Relaxed point defects in InP (F-43m)

Each is one defect in a periodic cell, named by the atoms that it adds and removes. Nearby atoms may have rearranged, and its site needn't be the most stable one. Unless it was free, the lattice is the bulk crystal's, which may come from another functional.

One P vacancy (In27P26, charge -3), relaxed in r2SCAN:
53
Lattice="-8.8593 0 8.8593 0 8.8593 8.8593 -8.8593 8.8593 0" pbc="T T T"
In -6.424 9.08 2.706
In -11.701 8.871 2.925
P -10.209 10.407 4.335
P -4.417 4.431 4.413
P -7.44 7.343 4.437
In -5.908 5.941 5.872
In -14.727 8.84 5.915
In -8.895 8.844 5.884
In -11.819 11.793 5.9
P -7.425 4.482 7.318
P -10.396 7.407 7.398
P -4.412 7.389 7.362
P -7.389 10.324 7.377
P -10.35 13.284 7.387
P -13.416 10.403 7.471
In -14.704 5.892 8.846
In -8.894 5.911 8.842
In -5.892 8.858 8.848
In -11.655 2.913 8.871
In -11.917 8.867 8.873
In -8.87 11.804 8.86
In -11.833 14.77 8.897
In -6.493 2.828 9.072
In -17.198 9.063 9.073
P -7.378 7.383 10.333
P -10.37 10.328 10.336
P -4.391 10.328 10.326
P -13.417 13.221 10.257
P -7.381 13.277 10.33
P -10.252 16.285 10.263
P -10.202 4.367 10.411
P -13.372 7.429 10.393
In -17.146 11.703 11.6
In -11.8 5.914 11.751
In -8.873 8.857 11.813
In -11.958 11.775 11.796
In -5.894 11.805 11.799
In -14.723 14.773 11.822
In -8.918 14.753 11.813
P -13.424 10.227 13.21
P -10.358 7.388 13.294
P -7.37 10.321 13.284
P -10.399 13.22 13.25
P -13.216 16.269 13.263
P -16.186 13.347 13.353
In -8.868 5.934 14.777
In -11.812 8.977 14.759
In -14.716 11.795 14.751
In -8.897 11.794 14.774
In -11.809 14.736 14.76
P -16.182 16.188 16.211
P -10.191 10.22 16.314
P -13.211 13.22 16.277

One P vacancy (In27P26, charge +1), loosely relaxed in r2SCAN:
53
Lattice="-8.8593 0 8.8593 0 8.8593 8.8593 -8.8593 8.8593 0" pbc="T T T"
In -2.957 0.037 2.954
In -2.907 5.866 2.975
In -5.645 8.629 3.204
P -10.264 10.367 4.345
P -4.425 4.411 4.426
P -7.395 7.348 4.46
In -5.899 0.038 5.896
In -8.846 2.999 5.873
In -11.819 5.944 5.892
In -5.874 5.865 5.949
In -0.02 5.878 5.868
In -8.869 8.9 5.896
In -2.936 8.852 5.917
In -11.809 11.807 5.904
In -5.933 11.846 5.912
P -7.397 4.42 7.411
P -10.349 7.42 7.36
P -4.427 7.392 7.386
P -7.376 10.339 7.377
P -13.365 10.367 7.45
P -10.33 13.274 7.381
In -0.17 8.739 8.683
In -8.88 5.947 8.831
In -2.978 5.88 8.834
In -11.812 8.9 8.84
In -11.842 2.997 8.864
In -5.915 8.87 8.862
In -8.856 11.805 8.854
In -5.924 14.751 8.862
In -14.973 11.742 9.038
P -10.303 4.418 10.313
P -13.253 7.349 10.309
P -7.387 7.39 10.324
P -10.333 10.339 10.335
P -4.431 10.344 10.321
P -13.331 13.273 10.334
P -7.38 13.274 10.332
P -10.348 16.232 10.352
In -17.535 11.741 11.596
In -5.9 5.939 11.811
In -8.85 8.87 11.797
In -11.795 11.846 11.78
In -5.905 11.806 11.808
In -8.844 14.751 11.792
P -16.238 13.273 13.237
P -10.328 7.392 13.282
P -7.392 10.344 13.282
P -13.251 10.387 13.318
P -10.345 13.317 13.278
P -13.289 16.274 13.284
P -10.356 10.403 16.215
P -13.294 13.316 16.223
P -16.224 16.231 16.219

One P vacancy (In27P26, charge -1), relaxed in r2SCAN:
53
Lattice="-8.8593 0 8.8593 0 8.8593 8.8593 -8.8593 8.8593 0" pbc="T T T"
In -8.873 5.999 2.906
In -6.244 9.26 3.047
In -8.494 11.465 3.037
P -4.423 4.423 4.407
P -7.403 7.393 4.464
P -10.318 10.275 4.462
In -2.952 2.96 5.896
In -11.81 5.906 5.904
In -5.9 5.912 5.889
In -2.954 8.851 5.897
In -8.895 8.791 5.99
P -7.418 4.417 7.319
P -13.303 10.282 7.342
P -4.425 7.369 7.386
P -7.383 10.33 7.397
P -10.338 13.282 7.389
P -10.374 7.326 7.478
In -8.533 0.407 8.757
In -6.267 2.624 8.757
In -11.721 2.97 8.894
In -8.868 5.814 8.903
In -14.75 5.997 8.899
In -11.88 8.841 8.91
In -5.903 8.856 8.867
In -8.856 11.816 8.875
In -11.809 14.77 8.882
P -13.448 13.126 10.188
P -10.192 16.392 10.195
P -7.381 7.349 10.33
P -10.359 10.335 10.335
P -4.403 10.335 10.326
P -7.382 13.32 10.332
P -10.168 4.259 10.478
P -13.43 7.531 10.467
In -11.813 5.909 11.769
In -8.859 8.857 11.79
In -11.898 11.829 11.769
In -5.909 11.815 11.783
In -14.754 14.68 11.758
In -11.746 17.7 11.751
P -10.38 13.334 13.186
P -13.246 16.185 13.189
P -10.336 7.369 13.271
P -7.378 10.329 13.265
P -16.2 13.271 13.335
P -13.275 10.363 13.351
In -8.918 11.857 14.668
In -14.725 17.654 14.673
In -8.864 5.913 14.765
In -14.702 11.856 14.851
P -10.347 10.363 16.167
P -16.219 16.258 16.205
P -13.242 13.333 16.337

One P vacancy (In27P26, charge -2, atomic moments summing to 0.5 μB), loosely relaxed in r2SCAN:
53
Lattice="-8.8593 0 8.8593 0 8.8593 8.8593 -8.8593 8.8593 0" pbc="T T T"
In -6.308 8.895 2.589
In -11.736 8.878 2.949
P -10.189 10.438 4.28
P -4.426 4.422 4.422
P -7.422 7.333 4.415
In -8.869 8.876 5.833
In -5.907 5.929 5.888
In -11.814 11.799 5.898
In -8.877 2.9 5.983
In -14.753 8.878 5.965
P -10.382 7.445 7.338
P -7.413 4.476 7.371
P -4.416 7.394 7.362
P -7.383 10.325 7.358
P -10.338 13.278 7.377
P -13.435 10.441 7.521
In -11.709 2.896 8.841
In -8.906 5.97 8.812
In -11.889 8.878 8.849
In -5.898 8.864 8.846
In -2.951 5.926 8.853
In -8.861 11.799 8.852
In -6.296 3.022 9.191
In -17.314 8.888 9.211
P -10.316 4.459 10.319
P -13.312 7.353 10.313
P -7.381 7.392 10.332
P -10.358 10.326 10.328
P -4.405 10.325 10.331
P -13.303 13.313 10.346
P -7.38 13.264 10.329
P -10.31 16.209 10.35
In -8.478 3.023 11.466
In -11.819 5.928 11.8
In -8.867 8.865 11.811
In -11.905 11.757 11.824
In -5.902 11.799 11.806
In -14.716 14.83 11.847
In -8.911 14.695 11.852
P -13.436 10.19 13.141
P -10.348 7.394 13.295
P -7.377 10.324 13.302
P -10.373 13.187 13.316
P -16.203 13.333 13.291
P -13.238 16.304 13.324
In -14.74 11.758 14.682
In -8.863 5.927 14.765
In -11.81 8.964 14.759
In -11.812 14.734 14.761
P -13.243 13.185 16.211
P -16.198 16.19 16.244
P -10.178 10.184 16.383
In -14.707 14.696 17.671

One P vacancy (In27P26, charge -4, atomic moments summing to 0.5 μB), relaxed in r2SCAN:
53
Lattice="-8.8593 0 8.8593 0 8.8593 8.8593 -8.8593 8.8593 0" pbc="T T T"
In -5.896 2.967 2.947
In -11.751 8.84 2.955
P -4.423 4.459 4.416
P -7.387 7.408 4.389
P -10.285 10.369 4.386
In -2.961 2.95 5.895
In -5.95 5.949 5.881
In -14.736 8.83 5.927
In -8.885 8.83 5.872
In -8.866 2.94 5.966
P -7.337 4.412 7.391
P -10.342 7.358 7.397
P -4.414 7.404 7.352
P -7.396 10.332 7.37
P -13.34 10.369 7.417
P -10.348 13.31 7.377
In -14.717 5.93 8.831
In -11.873 8.838 8.845
In -5.895 8.863 8.842
In -11.687 2.927 8.865
In -8.856 5.85 8.852
In -2.976 5.928 8.901
In -8.871 11.826 8.851
In -17.277 9.153 9.19
In -15.193 11.553 9.151
P -7.378 7.378 10.333
P -10.359 10.332 10.323
P -4.405 10.329 10.338
P -13.372 13.238 10.267
P -7.382 13.3 10.329
P -10.293 16.279 10.289
P -10.239 4.369 10.408
P -13.345 7.432 10.371
In -15.222 9.19 11.446
In -17.286 11.563 11.53
In -11.8 5.931 11.736
In -8.871 8.864 11.813
In -11.923 11.795 11.804
In -14.754 14.724 11.817
In -8.904 14.79 11.829
P -13.407 10.244 13.186
P -10.359 7.404 13.296
P -7.365 10.327 13.29
P -10.354 13.223 13.276
P -16.266 13.286 13.283
P -13.263 16.221 13.278
In -14.744 11.804 14.704
In -8.834 5.946 14.765
In -11.815 9.008 14.755
In -11.804 14.724 14.767
P -10.211 10.232 16.332
P -13.253 13.222 16.259
P -16.234 16.25 16.252

One In vacancy (In26P27, charge -3), relaxed in r2SCAN:
53
Lattice="-8.8593 0 8.8593 0 8.8593 8.8593 -8.8593 8.8593 0" pbc="T T T"
P -4.436 4.452 4.425
P -7.397 7.391 4.388
P -10.356 10.344 4.405
In -2.945 2.977 5.912
In -5.921 5.954 5.903
In -8.871 8.866 5.873
P -7.374 4.422 7.37
P -10.343 7.373 7.376
P -4.405 7.386 7.389
P -13.309 10.345 7.364
P -7.386 10.331 7.38
P -10.335 13.328 7.386
In -11.843 8.866 8.85
In -8.862 5.884 8.858
In -5.884 8.865 8.866
In -14.858 11.735 8.925
In -8.865 11.841 8.857
In -11.767 14.829 8.957
P -16.461 10.177 10.112
P -10.241 16.378 10.217
P -10.35 4.422 10.347
P -13.327 7.39 10.325
P -7.378 7.371 10.345
P -10.339 10.33 10.338
P -13.304 13.253 10.318
P -7.395 13.332 10.326
P -4.417 10.345 10.354
In -14.875 8.975 11.701
In -17.651 11.734 11.717
In -8.972 14.837 11.748
In -11.813 5.953 11.804
In -8.855 8.865 11.842
In -11.838 11.812 11.842
In -5.93 11.838 11.796
In -14.756 14.729 11.826
In -11.77 17.636 11.758
P -10.331 7.387 13.323
P -13.286 10.277 13.295
P -7.368 10.344 13.311
P -16.265 13.254 13.278
P -10.309 13.253 13.306
P -13.289 16.231 13.291
In -14.74 11.812 14.742
In -11.825 14.726 14.754
In -17.62 14.832 14.82
In -14.817 17.635 14.814
In -11.703 8.967 14.882
In -8.934 11.722 14.868
P -13.272 13.252 16.268
P -16.355 16.378 16.347
P -10.106 10.149 16.482
In -14.825 14.834 17.61
In -11.717 11.723 17.65

One In vacancy (In26P27, charge -2, atomic moments summing to 0.5 μB), relaxed in r2SCAN:
53
Lattice="-8.8593 0 8.8593 0 8.8593 8.8593 -8.8593 8.8593 0" pbc="T T T"
In -5.919 2.979 2.945
P -4.434 4.451 4.427
P -7.387 7.405 4.391
P -10.332 10.358 4.405
In -2.957 2.967 5.902
In -5.925 5.95 5.897
In -8.868 8.865 5.88
P -7.372 4.424 7.373
P -10.338 7.379 7.382
P -4.414 7.393 7.372
P -7.383 10.333 7.378
P -13.311 10.358 7.389
P -10.343 13.305 7.377
In -8.861 5.883 8.859
In -11.837 8.865 8.854
In -5.89 8.86 8.861
In -14.871 11.749 8.938
In -8.866 11.828 8.855
In -11.803 14.8 8.898
P -16.459 10.166 10.119
P -10.347 4.424 10.35
P -13.325 7.404 10.335
P -7.383 7.376 10.34
P -10.34 10.333 10.34
P -4.425 10.358 10.331
P -13.305 13.262 10.324
P -7.393 13.311 10.33
P -10.302 16.287 10.282
In -14.87 8.991 11.708
In -17.639 11.749 11.707
In -11.819 5.95 11.8
In -8.86 8.861 11.834
In -2.925 8.86 11.77
In -11.838 11.812 11.84
In -14.762 14.747 11.818
In -8.92 14.802 11.791
P -10.347 7.393 13.312
P -13.282 10.287 13.299
P -7.39 10.358 13.301
P -16.256 13.262 13.275
P -10.321 13.253 13.316
P -13.289 16.247 13.291
In -14.741 11.813 14.743
In -5.948 8.861 14.799
In -11.818 14.743 14.762
In -17.678 14.801 14.78
In -11.703 8.976 14.879
In -8.937 11.731 14.882
P -13.263 13.253 16.26
P -16.292 16.286 16.281
P -10.094 10.127 16.489
In -11.7 11.73 17.647
In -14.787 14.8 17.665

One interstitial P atom (In27P28, charge +1), relaxed in r2SCAN:
55
Lattice="-8.8593 0 8.8593 0 8.8593 8.8593 -8.8593 8.8593 0" pbc="T T T"
In -2.932 2.93 0.029
In -5.881 5.874 0.008
In -5.89 2.979 2.941
In -2.997 5.893 2.936
In -8.845 5.909 2.971
In -5.913 8.859 2.963
P -7.372 7.374 4.446
P -10.326 10.336 4.431
P -4.425 4.416 4.451
In -8.878 2.98 5.925
In -11.807 5.875 5.935
In -5.9 5.904 5.917
In -8.854 8.859 5.905
In -2.985 8.872 5.932
In -11.806 11.809 5.902
In -5.84 0.29 5.984
In -0.31 5.845 5.987
In -5.863 11.792 5.954
P -7.368 4.415 7.391
P -10.337 7.385 7.37
P -4.412 7.353 7.402
P -7.378 10.321 7.383
P -13.175 10.373 7.503
P -10.368 13.164 7.508
In -8.88 5.893 8.82
In -5.883 8.87 8.832
In -11.732 8.824 8.944
In -0.009 8.859 8.857
In -14.777 11.81 8.872
In -11.793 14.767 8.881
In -8.809 11.728 8.951
P -10.338 4.445 10.338
P -13.307 7.385 10.337
P -7.371 7.362 10.259
P -16.246 10.335 10.349
P -4.435 10.325 10.344
P -13.165 13.164 10.307
P -7.378 13.295 10.348
P -10.321 16.24 10.355
P -10.221 10.219 10.453
In -5.82 5.845 11.51
In -8.86 2.995 11.817
In -2.959 8.858 11.813
In -11.723 11.726 11.865
In -8.715 8.707 11.956
P -10.418 7.367 13.3
P -13.293 10.323 13.297
P -7.376 10.4 13.301
P -10.328 13.295 13.297
P -16.143 13.37 13.393
P -13.384 16.147 13.363
P -15.496 15.463 14.041
P -10.335 10.327 16.242
P -16.179 16.146 16.153
P -13.257 13.259 16.277

One interstitial P atom (In27P28, charge +3), loosely relaxed in r2SCAN:
55
Lattice="-8.8593 0 8.8593 0 8.8593 8.8593 -8.8593 8.8593 0" pbc="T T T"
In -0.041 0.034 0.046
In -2.846 0.015 2.838
In -8.784 5.882 2.934
In -5.908 8.779 2.94
In -5.886 2.957 2.958
In -2.957 5.912 2.961
P -4.414 4.421 4.415
P -7.376 7.352 4.443
P -10.312 10.333 4.423
In -8.773 2.897 5.903
In -2.957 2.957 5.884
In -5.89 5.881 5.891
In -8.845 8.84 5.87
In -2.928 8.776 5.908
In -11.376 5.999 5.968
In -6.011 11.384 6
P -13.261 10.3 7.332
P -10.312 13.262 7.337
P -7.363 4.413 7.368
P -4.433 7.351 7.376
P -10.265 7.511 7.521
P -7.526 10.245 7.527
In -5.898 2.902 8.78
In -8.822 5.87 8.824
In -2.924 5.885 8.786
In -5.87 8.835 8.836
In -14.823 5.969 8.859
In -11.85 8.953 8.948
In -8.945 11.86 8.945
P -13.276 13.252 10.236
P -10.323 4.457 10.319
P -13.272 7.351 10.318
P -7.517 7.514 10.268
P -16.183 10.304 10.325
P -4.431 10.334 10.308
P -7.337 13.262 10.317
P -10.312 16.163 10.321
P -10.433 10.438 10.434
In -5.96 6.006 11.377
In -8.837 2.893 11.713
In -8.947 8.956 11.851
In -11.939 11.919 11.943
P -10.306 7.346 13.275
P -13.287 10.223 13.296
P -7.325 10.295 13.267
P -10.229 13.247 13.287
P -16.023 13.377 13.439
P -13.356 16.009 13.371
P -13.824 13.801 13.826
In -17.706 14.819 14.82
In -14.786 17.68 14.793
P -13.444 13.39 16.024
P -10.319 10.303 16.189
P -16.285 16.292 16.288
In -11.724 11.754 17.686

One interstitial P atom (In27P28, charge -1), loosely relaxed in r2SCAN:
55
Lattice="-8.8593 0 8.8593 0 8.8593 8.8593 -8.8593 8.8593 0" pbc="T T T"
In -8.852 11.758 2.942
P -4.403 4.392 4.403
P -7.359 7.364 4.372
P -10.344 10.261 4.377
In -5.823 0.226 5.847
In -8.855 3.048 5.851
In -5.865 5.92 5.858
In -0.035 5.887 5.877
In -8.848 8.834 5.866
In -11.794 11.751 5.86
P -10.354 13.18 7.321
P -7.358 4.466 7.358
P -10.333 7.359 7.359
P -4.381 7.365 7.358
P -7.355 10.275 7.358
P -13.253 10.396 7.423
P -8.202 15.744 8.204
In -14.683 5.881 8.839
In -11.787 8.855 8.835
In -8.82 11.797 8.82
In -11.737 14.739 8.813
In -8.893 0.23 8.868
In -5.863 3.05 8.865
In -8.853 5.918 8.859
In -5.867 8.836 8.853
In -2.921 11.751 8.865
P -10.31 4.393 10.322
P -13.255 7.37 10.313
P -7.356 7.362 10.346
P -10.306 10.325 10.315
P -4.366 10.259 10.347
P -16.176 10.392 10.318
P -7.293 13.19 10.318
P -13.248 13.333 10.349
P -10.29 16.223 10.286
In -8.794 14.737 11.704
In -11.789 5.875 11.789
In -14.745 8.855 11.77
In -8.83 8.858 11.8
In -11.789 11.806 11.785
In -5.858 11.755 11.781
In -11.782 17.559 11.792
In -14.779 14.74 11.873
P -10.326 13.329 13.224
P -10.319 7.374 13.261
P -13.271 10.325 13.258
P -7.399 10.389 13.26
P -16.278 13.197 13.264
P -13.279 16.222 13.293
In -11.789 8.859 14.736
In -14.753 11.797 14.755
In -11.839 14.73 14.761
P -15.377 15.742 15.378
P -10.324 10.398 16.156
P -13.216 13.173 16.258

One interstitial P atom (In27P28, charge -3), loosely relaxed in r2SCAN:
55
Lattice="-8.8593 0 8.8593 0 8.8593 8.8593 -8.8593 8.8593 0" pbc="T T T"
In -5.919 8.824 2.912
In -8.897 11.775 3.003
P -10.375 10.209 4.346
P -4.379 4.401 4.389
P -7.381 7.301 4.372
In -8.867 8.808 5.849
In -11.706 11.783 5.834
In -5.871 5.885 5.872
In -2.909 8.823 5.919
In -5.899 11.773 5.898
In -6.395 0.633 6.399
P -10.356 7.306 7.33
P -10.251 13.217 7.282
P -7.366 4.427 7.361
P -4.369 7.3 7.382
P -7.354 10.224 7.36
P -13.164 10.464 7.4
In -8.308 0.626 8.33
P -8.482 15.902 8.48
In -8.858 5.893 8.845
In -11.812 8.834 8.795
In -8.81 11.777 8.816
In -11.703 14.65 8.837
In -5.849 8.804 8.87
In -3.002 11.764 8.89
In -14.69 11.883 8.89
P -10.101 16.12 10.113
P -10.336 4.398 10.331
P -7.341 7.303 10.347
P -13.304 7.365 10.271
P -10.298 10.269 10.295
P -7.269 13.199 10.272
P -4.34 10.2 10.382
P -16.171 10.459 10.42
P -13.213 13.285 10.361
In -5.819 11.765 11.727
In -8.832 14.636 11.711
In -11.792 5.925 11.783
In -8.807 8.829 11.803
In -11.794 11.718 11.786
In -11.779 17.311 11.794
In -14.744 14.645 11.862
P -7.405 10.448 13.165
P -10.364 13.275 13.214
P -10.276 7.359 13.3
P -13.276 10.262 13.282
P -16.293 13.208 13.311
P -13.467 16.121 13.459
In -8.896 11.871 14.688
In -11.87 14.644 14.733
In -17.532 14.927 14.883
P -15.081 15.913 15.086
P -10.406 10.44 16.182
P -13.305 13.201 16.295
In -14.891 14.909 17.543

One interstitial P atom (In27P28, charge +2, atomic moments summing to 0.5 μB), relaxed in r2SCAN:
55
Lattice="-8.8593 0 8.8593 0 8.8593 8.8593 -8.8593 8.8593 0" pbc="T T T"
In -0.029 0.033 0.029
In -2.921 2.911 0.038
In -5.868 5.866 0.017
In -2.926 0.03 2.93
In -5.889 2.974 2.947
In -2.999 5.884 2.941
In -8.833 5.898 2.981
In -5.898 8.845 2.977
P -7.369 7.372 4.448
P -4.426 4.41 4.452
P -10.316 10.331 4.455
In -8.871 2.98 5.926
In -2.95 2.956 5.902
In -11.802 5.869 5.947
In -5.901 5.899 5.914
In -8.84 8.845 5.918
In -2.987 8.859 5.931
In -5.823 0.336 5.995
In -0.347 5.831 6.005
In -5.852 11.79 5.968
P -7.365 4.415 7.389
P -4.418 7.348 7.399
P -10.337 7.382 7.377
P -7.374 10.323 7.387
P -13.159 10.378 7.517
P -10.374 13.151 7.523
In -8.877 5.884 8.819
In -5.887 8.856 8.832
In -5.915 2.959 8.865
In -11.726 8.817 8.95
In -11.801 14.771 8.872
In -8.799 11.728 8.953
P -10.336 4.443 10.341
P -13.299 7.382 10.339
P -7.383 7.36 10.271
P -4.442 10.314 10.347
P -13.153 13.153 10.3
P -7.373 13.292 10.349
P -10.236 10.24 10.444
P -16.219 10.331 10.357
P -10.314 16.22 10.359
In -5.808 5.829 11.473
In -8.882 2.966 11.793
In -8.755 8.74 11.92
In -11.725 11.73 11.879
P -10.408 7.366 13.291
P -13.292 10.325 13.302
P -7.385 10.387 13.294
P -10.328 13.296 13.302
P -16.142 13.395 13.398
P -13.407 16.149 13.356
P -15.579 15.559 13.958
P -16.178 16.145 16.126
P -10.33 10.317 16.232
P -13.244 13.248 16.29

One interstitial P atom (In27P28, charge -2, atomic moments summing to 0.5 μB), loosely relaxed in r2SCAN:
55
Lattice="-8.8593 0 8.8593 0 8.8593 8.8593 -8.8593 8.8593 0" pbc="T T T"
In -8.893 11.76 2.974
P -10.377 10.214 4.339
P -4.39 4.399 4.393
P -7.378 7.329 4.37
In -11.743 11.762 5.823
In -5.866 5.909 5.862
In -8.867 8.827 5.852
In -5.894 11.769 5.902
In -6.313 0.538 6.312
P -10.349 7.327 7.339
P -10.288 13.186 7.289
P -7.359 4.45 7.359
P -4.372 7.325 7.379
P -7.354 10.235 7.361
P -13.203 10.461 7.434
In -8.397 0.532 8.407
P -8.442 15.822 8.443
In -11.811 8.83 8.814
In -8.818 11.77 8.819
In -11.707 14.678 8.818
In -5.814 3.091 8.9
In -8.855 5.911 8.851
In -5.849 8.824 8.873
In -2.967 11.756 8.899
P -10.09 16.149 10.091
P -10.323 4.402 10.329
P -13.293 7.352 10.279
P -10.304 10.277 10.305
P -7.283 13.182 10.289
P -7.341 7.324 10.351
P -4.334 10.209 10.385
P -16.134 10.461 10.375
P -13.198 13.328 10.378
In -5.821 11.757 11.745
In -8.814 14.674 11.705
In -11.791 5.904 11.785
In -14.758 8.826 11.767
In -8.821 8.826 11.809
In -11.792 11.734 11.788
In -11.782 17.317 11.795
In -14.761 14.674 11.869
P -7.439 10.456 13.203
P -10.376 13.323 13.195
P -10.283 7.347 13.294
P -13.27 10.275 13.276
P -16.285 13.183 13.291
P -13.485 16.146 13.485
In -8.905 11.944 14.676
In -11.767 8.823 14.762
In -11.865 14.674 14.753
In -17.593 14.85 14.841
P -15.134 15.828 15.125
P -10.371 10.45 16.145
P -13.274 13.18 16.29
In -14.838 14.849 17.584

One interstitial In atom (In28P27, charge +3), relaxed in r2SCAN:
55
Lattice="-8.8593 0 8.8593 0 8.8593 8.8593 -8.8593 8.8593 0" pbc="T T T"
In -0.055 0.062 0.058
In -2.864 2.862 0.062
In -5.89 5.896 0.201
In -2.868 0.057 2.871
In -0.057 2.863 2.865
In -5.888 2.956 2.961
In -8.832 5.902 2.958
In -2.962 5.879 2.965
In -5.902 8.825 2.966
P -4.419 4.408 4.427
P -7.361 7.353 4.427
P -10.32 10.315 4.451
In -5.898 0.199 5.898
In -8.831 2.962 5.898
In -2.955 2.953 5.893
In -11.59 5.907 5.899
In -5.891 5.887 5.897
In -0.197 5.898 5.892
In -8.825 8.826 5.886
In -2.963 8.825 5.903
In -5.896 11.588 5.896
P -7.365 4.413 7.368
P -10.288 7.406 7.415
P -4.42 7.354 7.368
P -13.242 10.348 7.412
P -7.402 10.286 7.407
P -10.353 13.242 7.404
In -5.897 2.963 8.833
In -8.826 5.883 8.827
In -2.954 5.902 8.836
In -5.884 8.825 8.827
In -11.788 8.865 8.867
In -8.854 11.798 8.856
P -10.321 4.445 10.326
P -7.414 7.408 10.291
P -16.192 10.314 10.326
P -10.328 10.338 10.327
P -4.448 10.314 10.327
P -13.251 13.25 10.301
P -10.317 16.201 10.324
P -13.237 7.399 10.362
P -7.398 13.241 10.358
In -5.901 5.91 11.593
In -8.87 8.867 11.785
In -11.799 11.802 11.796
P -10.357 7.401 13.24
P -13.244 10.288 13.248
P -7.41 10.348 13.242
P -10.298 13.246 13.252
P -16.232 13.265 13.278
P -13.278 16.228 13.283
In -14.748 14.747 14.754
P -10.322 10.314 16.197
P -13.27 13.262 16.237
P -16.224 16.214 16.23

P in place of one In atom (In26P28, charge +2), relaxed in r2SCAN:
54
Lattice="-8.8593 0 8.8593 0 8.8593 8.8593 -8.8593 8.8593 0" pbc="T T T"
In -2.947 2.953 0.066
In -5.909 5.914 0.06
In -2.943 0.069 2.943
In -0.065 2.951 2.947
In -5.9 2.961 2.957
In -8.802 5.913 2.951
In -2.962 5.897 2.963
In -5.909 8.805 2.953
P -4.427 4.418 4.432
P -7.382 7.382 4.452
P -10.325 10.326 4.454
In -5.915 0.07 5.915
In -8.794 2.952 5.91
In -2.955 2.96 5.904
In -11.811 5.926 5.908
In -5.896 5.897 5.898
In -0.06 5.915 5.909
In -2.952 8.805 5.907
In -8.854 8.858 5.932
In -5.918 11.816 5.916
P -7.388 4.448 7.389
P -10.334 7.382 7.385
P -4.449 7.385 7.384
P -13.264 10.326 7.394
P -7.382 10.334 7.384
P -10.327 13.267 7.391
In -5.914 2.949 8.793
In -2.95 5.915 8.799
P -8.859 0.002 8.859
In -8.858 5.936 8.859
In -11.787 8.858 8.865
In -5.931 8.86 8.854
In -8.859 11.791 8.861
P -16.405 10.169 10.173
P -10.172 16.4 10.172
P -10.328 4.449 10.331
P -13.268 7.385 10.338
P -7.381 7.383 10.336
P -10.335 10.333 10.338
P -4.451 10.327 10.327
P -13.289 13.289 10.336
P -7.388 13.267 10.332
In -5.908 5.923 11.809
In -8.863 8.859 11.787
In -11.805 11.815 11.801
P -10.335 7.385 13.269
P -13.289 10.347 13.289
P -7.39 10.328 13.266
P -16.239 13.291 13.289
P -10.34 13.29 13.29
P -13.288 16.255 13.289
P -13.288 13.291 16.24
P -10.171 10.17 16.408
P -16.403 16.398 16.407

P in place of one In atom (In26P28, charge +1, atomic moments summing to 0.5 μB), loosely relaxed in r2SCAN:
54
Lattice="-8.8593 0 8.8593 0 8.8593 8.8593 -8.8593 8.8593 0" pbc="T T T"
In -2.93 2.93 0.064
In -0.054 2.939 2.937
In -5.914 2.99 2.946
In -8.862 5.931 2.945
In -5.931 8.823 2.927
In -2.979 0.023 2.975
In -2.963 5.922 2.958
P -4.429 4.44 4.429
P -7.397 7.388 4.437
P -10.347 10.335 4.446
In -5.883 0.023 5.881
In -8.797 2.931 5.928
In -2.949 2.986 5.91
In -11.804 5.9 5.914
In -5.902 5.921 5.895
In -2.924 8.812 5.936
In -8.864 8.872 5.918
In -5.906 11.807 5.91
P -7.383 4.452 7.385
P -10.337 7.385 7.382
P -4.443 7.385 7.397
P -13.271 10.335 7.373
P -7.387 10.338 7.387
P -10.326 13.307 7.392
In -5.922 2.939 8.804
In -14.772 5.93 8.858
In -8.86 5.934 8.859
In -2.953 5.927 8.856
In -11.798 8.873 8.854
In -5.922 8.872 8.863
In -8.86 11.818 8.857
P -8.846 17.681 8.872
P -16.403 10.205 10.171
P -10.332 4.452 10.336
P -13.279 7.388 10.32
P -7.381 7.384 10.339
P -10.33 10.34 10.332
P -4.45 10.335 10.349
P -13.3 13.266 10.336
P -7.395 13.309 10.325
P -10.288 16.38 10.273
In -5.915 5.901 11.804
In -8.856 8.872 11.798
In -11.811 11.807 11.812
P -10.321 7.384 13.278
P -13.284 10.318 13.295
P -7.37 10.335 13.27
P -16.242 13.266 13.279
P -10.33 13.263 13.306
P -13.289 16.212 13.289
In -8.861 5.927 14.768
P -13.27 13.264 16.249
P -16.301 16.382 16.294
P -10.156 10.178 16.423

In in place of one P atom (In28P26, charge -2), loosely relaxed in r2SCAN:
54
Lattice="-8.8593 0 8.8593 0 8.8593 8.8593 -8.8593 8.8593 0" pbc="T T T"
In -5.905 8.833 2.946
In -5.9 2.965 2.956
In -0.077 3.001 3.036
In -8.871 5.916 2.968
In -11.804 8.848 2.962
P -4.426 4.448 4.429
P -7.383 7.361 4.448
P -10.387 10.325 4.484
In -8.849 2.949 5.945
In -2.954 2.972 5.902
In -5.921 5.934 5.892
In -14.755 8.85 5.916
In -8.866 8.847 5.896
P -7.35 4.464 7.346
P -13.23 10.326 7.33
P -10.32 7.353 7.391
P -4.418 7.391 7.366
P -7.385 10.332 7.378
P -10.336 13.303 7.38
In -5.815 3.001 8.785
In -14.749 5.917 8.844
In -11.815 8.845 8.846
In -11.772 2.95 8.865
In -8.845 5.867 8.867
In -2.945 5.932 8.862
In -5.898 8.859 8.851
In -8.862 11.822 8.854
In -8.866 17.673 8.854
P -13.264 7.359 10.33
P -7.378 7.377 10.337
P -10.337 10.332 10.33
P -4.423 10.331 10.342
In -16.251 10.432 10.325
P -13.24 13.33 10.317
P -7.38 13.294 10.335
P -10.363 16.21 10.341
P -10.371 4.468 10.362
In -11.822 5.934 11.797
In -8.864 8.859 11.816
In -11.839 11.813 11.813
In -14.768 14.734 11.806
P -10.345 7.39 13.298
P -13.283 10.315 13.291
P -7.373 10.33 13.293
P -16.259 13.329 13.329
P -10.328 13.259 13.296
P -13.292 16.216 13.286
In -14.765 11.813 14.732
In -8.849 5.93 14.771
In -11.813 8.915 14.759
In -11.809 14.748 14.768
P -10.339 10.308 16.237
P -13.283 13.257 16.245
P -16.236 16.213 16.215
